Relaxed structures from a DFT study of the ligand transfer F* + Hhfac → hfac* + HF, which hands hfac to a top Al atom (originally bonded to 5 F) on amorphous AlF3

They can include metastable forms and reference structures, such as a clean host or a free molecule. Learned potentials proposed many of the starting structures, and made any amorphous part.

A slab (Al26C5F84H2O2), relaxed in r2SCAN+rVV10 with the first 46 atoms held:
119
Lattice="11.8 0 0 0 11.8 0 0 0 27.5" pbc="T T F"
F 4.232 4.825 6
F 7.532 1.779 6.13
F 10.342 5.325 6.443
F 2.016 9.974 6.829
F 7.903 9.888 6.899
Al 4.697 4.267 7.444
F 6.122 3.341 7.53
Al 11.364 5.458 7.707
F 3.71 11.646 7.723
Al 7.35 1.844 7.753
F 1.009 4.67 7.779
F 11.747 7.155 7.963
F 8.115 0.281 8.149
F 3.412 3.431 8.271
Al 2.283 10.611 8.316
F 5.844 1.202 8.478
F 8.47 3.032 8.482
Al 7.776 10.323 8.475
F 5.192 5.487 8.572
F 8.336 5.902 8.649
F 10.634 9.55 8.709
F 6.002 10.549 8.81
F 1.229 0.101 8.916
F 10.462 4.67 9.047
F 7.917 8.578 9.028
F 1.334 9.37 9.172
Al 4.735 11.797 9.189
F 10.519 0.716 9.45
Al 11.653 8.364 9.37
F 3.644 1.397 9.634
Al 8.75 4.389 9.651
F 3.485 10.546 9.693
F 10.215 7.314 9.765
F 1.349 2.265 10.023
F 6.98 4.283 10.031
F 1.316 7.132 9.981
Al 8.42 7.184 9.966
Al 3.026 3.008 10.056
Al 0.193 0.911 10.196
F 8.186 10.702 10.195
F 4.612 3.821 10.345
F 2.213 4.594 10.252
F 6.625 6.798 10.317
F 7.722 1.379 10.414
Al 5.566 5.362 10.387
F 4.015 6.357 10.532
F 5.341 0.184 10.867
F 8.837 5.693 10.897
F 9.275 3.355 11.012
F 11.46 9.003 11.126
Al 2.312 6.199 11.15
F 0.513 11.402 11.349
Al 8.419 0.211 11.388
F 8.623 8.219 11.442
F 11.179 1.873 11.506
F 3.245 2.448 11.754
F 0.72 5.893 11.888
F 9.882 11.098 11.893
F 5.314 9.765 12.041
F 5.816 5.06 12.154
F 2.461 7.638 12.228
Al 11.379 10.193 12.444
F 3.026 5.172 12.546
F 7.112 11.566 12.494
F 3.443 11.675 12.505
F 8.92 1.447 12.613
Al 10.029 2.823 12.57
F 11.098 4.205 12.561
F 5.247 7.366 12.645
Al 5.289 11.481 12.584
F 10.201 6.67 12.784
F 7.595 6.569 12.899
F 1.339 1.759 12.996
F 1.103 9.531 13.108
Al 8.853 7.852 13.179
Al 3.155 1.526 13.278
F 4.985 1.279 13.407
Al 11.629 5.706 13.383
F 10.149 9.136 13.377
F 7.414 8.941 13.531
Al 6.036 6.069 13.645
Al 5.511 8.865 13.609
F 8.963 3.874 13.706
F 11.58 11.436 13.825
Al 2.075 8.215 13.925
F 3.73 8.959 13.946
F 10.903 2.127 13.996
F 0.512 7.228 13.994
F 3.224 3.098 14.135
F 1.181 4.754 14.184
F 5.518 10.595 14.187
Al 2.963 4.902 14.35
Al 0.532 1.107 14.444
F 4.727 5.165 14.416
F 2.845 6.688 14.544
F 2.362 0.65 14.652
F 7.114 5.159 14.748
F 10.669 5.311 14.828
F 8.89 7.013 14.823
F 5.868 7.538 14.817
Al 8.886 5.165 15.002
F 1.696 8.858 15.493
F 0.396 1.459 16.051
O 2.875 4.519 16.174
H 1.528 7.81 16.491
F 8.901 4.654 16.563
O 1.737 6.887 16.874
F 10.734 7.403 16.922
F 3.141 1.994 16.977
C 2.158 4.153 17.131
C 0.846 6.167 17.453
C 1.047 4.825 17.674
C 2.636 2.868 17.839
C 11.404 6.889 17.967
H 0.378 4.286 18.326
F 1.67 2.284 18.545
F 10.595 6.09 18.647
F 3.615 3.231 18.691
F 11.771 7.908 18.756

A slab (Al26C5F84H2O2), relaxed in r2SCAN+rVV10 with the first 46 atoms held:
119
Lattice="11.8 0 0 0 11.8 0 0 0 27.5" pbc="T T F"
F 4.232 4.825 6
F 7.532 1.779 6.13
F 10.342 5.325 6.443
F 2.016 9.974 6.829
F 7.903 9.888 6.899
Al 4.697 4.267 7.444
F 6.122 3.341 7.53
Al 11.364 5.458 7.707
F 3.71 11.646 7.723
Al 7.35 1.844 7.753
F 1.009 4.67 7.779
F 11.747 7.155 7.963
F 8.115 0.281 8.149
F 3.412 3.431 8.271
Al 2.283 10.611 8.316
F 5.844 1.202 8.478
F 8.47 3.032 8.482
Al 7.776 10.323 8.475
F 5.192 5.487 8.572
F 8.336 5.902 8.649
F 10.634 9.55 8.709
F 6.002 10.549 8.81
F 1.229 0.101 8.916
F 10.462 4.67 9.047
F 7.917 8.578 9.028
F 1.334 9.37 9.172
Al 4.735 11.797 9.189
F 10.519 0.716 9.45
Al 11.653 8.364 9.37
F 3.644 1.397 9.634
Al 8.75 4.389 9.651
F 3.485 10.546 9.693
F 10.215 7.314 9.765
F 1.349 2.265 10.023
F 6.98 4.283 10.031
F 1.316 7.132 9.981
Al 8.42 7.184 9.966
Al 3.026 3.008 10.056
Al 0.193 0.911 10.196
F 8.186 10.702 10.195
F 4.612 3.821 10.345
F 2.213 4.594 10.252
F 6.625 6.798 10.317
F 7.722 1.379 10.414
Al 5.566 5.362 10.387
F 4.015 6.357 10.532
F 5.31 0.19 10.888
F 8.839 5.691 10.895
F 9.282 3.352 11.015
F 11.448 8.972 11.11
Al 2.311 6.214 11.154
F 0.496 11.38 11.32
Al 8.428 0.211 11.385
F 8.622 8.215 11.443
F 11.194 1.875 11.515
F 3.238 2.452 11.772
F 0.721 5.892 11.885
F 9.876 11.074 11.874
F 5.337 9.782 12.049
F 5.834 5.055 12.146
F 2.467 7.624 12.255
Al 11.377 10.158 12.415
F 3.039 5.173 12.532
F 7.117 11.595 12.5
F 8.967 1.434 12.622
Al 10.052 2.828 12.57
F 11.106 4.212 12.564
F 5.287 7.37 12.628
Al 5.297 11.49 12.61
F 3.44 11.672 12.613
F 10.201 6.659 12.784
F 7.621 6.555 12.9
F 1.352 1.61 12.963
F 1.11 9.529 13.051
Al 8.864 7.844 13.182
Al 3.158 1.547 13.309
F 4.989 1.305 13.428
Al 11.642 5.721 13.391
F 10.151 9.121 13.368
F 7.43 8.935 13.537
Al 6.059 6.07 13.632
Al 5.526 8.863 13.608
F 8.981 3.842 13.715
F 11.538 11.389 13.778
F 3.769 8.943 13.925
F 10.987 2.153 14.022
F 0.505 7.241 13.991
Al 2.068 8.246 13.977
F 3.208 3.124 14.166
F 1.193 4.759 14.164
F 5.545 10.601 14.201
Al 2.969 4.938 14.317
Al 0.511 1.006 14.425
F 4.739 5.172 14.376
F 2.824 6.696 14.58
F 7.127 5.143 14.739
F 2.326 0.799 14.792
F 10.675 5.298 14.829
F 8.9 6.998 14.837
F 5.888 7.524 14.811
Al 8.898 5.151 15.001
F 1.745 8.951 15.461
F 0.102 0.975 16.063
O 2.866 4.679 16.156
F 8.898 4.584 16.546
H 0.454 2.216 16.9
O 0.979 3.068 16.969
F 5.25 5.606 17.2
F 3.792 7.212 17.166
C 2.979 5.006 17.349
C 4.085 6.028 17.697
C 1.254 3.504 18.151
C 2.191 4.477 18.39
F 4.222 6.178 19.021
F 0.198 1.615 19.061
C 0.447 2.907 19.305
F 11.079 3.547 19.409
H 2.362 4.801 19.403
F 1.093 3.008 20.466

A slab (Al26C5F84H2O2), relaxed in r2SCAN+rVV10 with the first 46 atoms held:
119
Lattice="11.8 0 0 0 11.8 0 0 0 27.5" pbc="T T F"
F 4.232 4.825 6
F 7.532 1.779 6.13
F 10.342 5.325 6.443
F 2.016 9.974 6.829
F 7.903 9.888 6.899
Al 4.697 4.267 7.444
F 6.122 3.341 7.53
Al 11.364 5.458 7.707
F 3.71 11.646 7.723
Al 7.35 1.844 7.753
F 1.009 4.67 7.779
F 11.747 7.155 7.963
F 8.115 0.281 8.149
F 3.412 3.431 8.271
Al 2.283 10.611 8.316
F 5.844 1.202 8.478
F 8.47 3.032 8.482
Al 7.776 10.323 8.475
F 5.192 5.487 8.572
F 8.336 5.902 8.649
F 10.634 9.55 8.709
F 6.002 10.549 8.81
F 1.229 0.101 8.916
F 10.462 4.67 9.047
F 7.917 8.578 9.028
F 1.334 9.37 9.172
Al 4.735 11.797 9.189
F 10.519 0.716 9.45
Al 11.653 8.364 9.37
F 3.644 1.397 9.634
Al 8.75 4.389 9.651
F 3.485 10.546 9.693
F 10.215 7.314 9.765
F 1.349 2.265 10.023
F 6.98 4.283 10.031
F 1.316 7.132 9.981
Al 8.42 7.184 9.966
Al 3.026 3.008 10.056
Al 0.193 0.911 10.196
F 8.186 10.702 10.195
F 4.612 3.821 10.345
F 2.213 4.594 10.252
F 6.625 6.798 10.317
F 7.722 1.379 10.414
Al 5.566 5.362 10.387
F 4.015 6.357 10.532
F 5.329 0.191 10.874
F 8.837 5.693 10.896
F 9.276 3.353 11.017
Al 2.31 6.206 11.148
F 11.461 8.99 11.123
F 0.512 11.39 11.332
Al 8.424 0.211 11.387
F 8.623 8.222 11.439
F 11.187 1.871 11.511
F 3.233 2.453 11.769
F 0.718 5.89 11.881
F 9.881 11.085 11.88
F 5.322 9.779 12.041
F 5.827 5.06 12.147
F 2.46 7.626 12.245
Al 11.385 10.186 12.432
F 3.032 5.167 12.529
F 7.112 11.58 12.495
F 3.441 11.676 12.548
F 8.94 1.438 12.619
Al 10.043 2.816 12.577
F 11.089 4.21 12.554
F 5.269 7.375 12.628
Al 5.289 11.493 12.594
F 10.197 6.666 12.78
F 7.611 6.569 12.899
F 1.34 1.694 13.008
F 1.107 9.526 13.1
Al 8.859 7.856 13.175
Al 3.149 1.533 13.302
F 4.984 1.297 13.413
Al 11.629 5.704 13.376
F 10.151 9.131 13.376
F 7.42 8.943 13.531
Al 6.047 6.077 13.628
Al 5.517 8.872 13.601
F 8.971 3.858 13.721
F 11.565 11.418 13.791
F 3.749 8.951 13.934
F 10.94 2.144 14.012
F 0.496 7.229 13.987
Al 2.074 8.225 13.956
F 3.21 3.111 14.169
F 1.179 4.742 14.155
F 5.528 10.602 14.191
Al 2.951 4.903 14.313
F 4.729 5.177 14.382
Al 0.52 1.057 14.474
F 2.832 6.683 14.558
F 2.378 0.715 14.726
F 7.114 5.154 14.731
F 10.666 5.32 14.829
F 8.899 7.02 14.831
F 5.872 7.535 14.809
Al 8.882 5.163 14.998
F 1.737 8.829 15.506
F 0.248 1.146 16.092
O 2.907 4.727 16.172
H 0.134 7.136 16.509
F 8.87 4.697 16.573
O 0.842 6.497 16.702
F 5.19 3.74 16.961
C 3.436 5.331 17.127
F 5.737 5.811 17.303
C 1.704 7.016 17.521
C 4.838 4.855 17.58
C 2.911 6.436 17.815
F 0.141 8.762 17.777
C 1.277 8.274 18.284
F 2.212 9.208 18.273
H 3.511 6.892 18.589
F 4.852 4.644 18.904
F 1.04 7.931 19.563

A slab (Al26C5F83HO2), relaxed in r2SCAN+rVV10 with the first 46 atoms held:
117
Lattice="11.8 0 0 0 11.8 0 0 0 27.5" pbc="T T F"
F 4.232 4.825 6
F 7.532 1.779 6.13
F 10.342 5.325 6.443
F 2.016 9.974 6.829
F 7.903 9.888 6.899
Al 4.697 4.267 7.444
F 6.122 3.341 7.53
Al 11.364 5.458 7.707
F 3.71 11.646 7.723
Al 7.35 1.844 7.753
F 1.009 4.67 7.779
F 11.747 7.155 7.963
F 8.115 0.281 8.149
F 3.412 3.431 8.271
Al 2.283 10.611 8.316
F 5.844 1.202 8.478
F 8.47 3.032 8.482
Al 7.776 10.323 8.475
F 5.192 5.487 8.572
F 8.336 5.902 8.649
F 10.634 9.55 8.709
F 6.002 10.549 8.81
F 1.229 0.101 8.916
F 10.462 4.67 9.047
F 7.917 8.578 9.028
F 1.334 9.37 9.172
Al 4.735 11.797 9.189
F 10.519 0.716 9.45
Al 11.653 8.364 9.37
F 3.644 1.397 9.634
Al 8.75 4.389 9.651
F 3.485 10.546 9.693
F 10.215 7.314 9.765
F 1.349 2.265 10.023
F 6.98 4.283 10.031
F 1.316 7.132 9.981
Al 8.42 7.184 9.966
Al 3.026 3.008 10.056
Al 0.193 0.911 10.196
F 8.186 10.702 10.195
F 4.612 3.821 10.345
F 2.213 4.594 10.252
F 6.625 6.798 10.317
F 7.722 1.379 10.414
Al 5.566 5.362 10.387
F 4.015 6.357 10.532
F 5.304 0.18 10.888
F 8.833 5.691 10.895
F 9.278 3.351 11.02
Al 2.315 6.216 11.13
F 11.453 8.983 11.114
F 0.518 11.381 11.308
Al 8.418 0.207 11.391
F 8.595 8.213 11.443
F 11.196 1.867 11.516
F 3.215 2.451 11.782
F 0.72 5.868 11.832
F 9.879 11.085 11.866
F 5.308 9.768 12.061
F 5.824 5.051 12.17
F 2.472 7.588 12.275
Al 11.395 10.183 12.424
F 11.082 4.21 12.548
F 3.08 5.168 12.488
F 7.099 11.58 12.496
F 8.935 1.437 12.62
Al 10.056 2.799 12.58
Al 5.273 11.486 12.613
F 3.418 11.671 12.6
F 10.194 6.685 12.741
F 5.286 7.352 12.651
F 7.626 6.53 12.935
F 1.326 1.681 13.047
F 1.12 9.513 13.061
Al 8.861 7.862 13.178
Al 3.125 1.536 13.33
Al 11.63 5.732 13.318
F 4.967 1.3 13.426
F 10.143 9.133 13.362
F 7.414 8.927 13.54
Al 5.516 8.857 13.622
F 8.969 3.854 13.728
Al 6.055 6.058 13.668
F 11.573 11.418 13.737
F 0.507 7.229 13.949
F 10.927 2.126 14.028
Al 2.058 8.228 13.994
F 3.761 8.901 13.954
F 1.202 4.773 14.076
F 3.224 3.148 14.179
Al 2.956 4.922 14.226
F 5.523 10.592 14.205
F 4.718 5.16 14.444
Al 0.488 1.031 14.532
F 2.804 6.633 14.628
F 2.367 0.802 14.806
F 7.141 5.14 14.808
F 10.681 5.36 14.761
F 8.911 7.013 14.836
F 5.89 7.508 14.829
Al 8.921 5.172 14.958
F 1.728 8.879 15.492
F 0.103 0.781 16.106
O 0.212 3.492 16.183
F 2.674 4.522 16.209
O 9.091 4.634 16.607
C 0.344 4.386 16.985
C 1.783 4.943 17.253
F 1.848 6.256 17.269
C 9.806 5.09 17.596
C 11.149 5.041 17.802
F 8.267 6.816 18.016
F 2.323 4.452 18.352
C 8.925 5.81 18.619
H 11.514 5.591 18.659
F 8.011 4.963 19.11
F 9.611 6.321 19.645
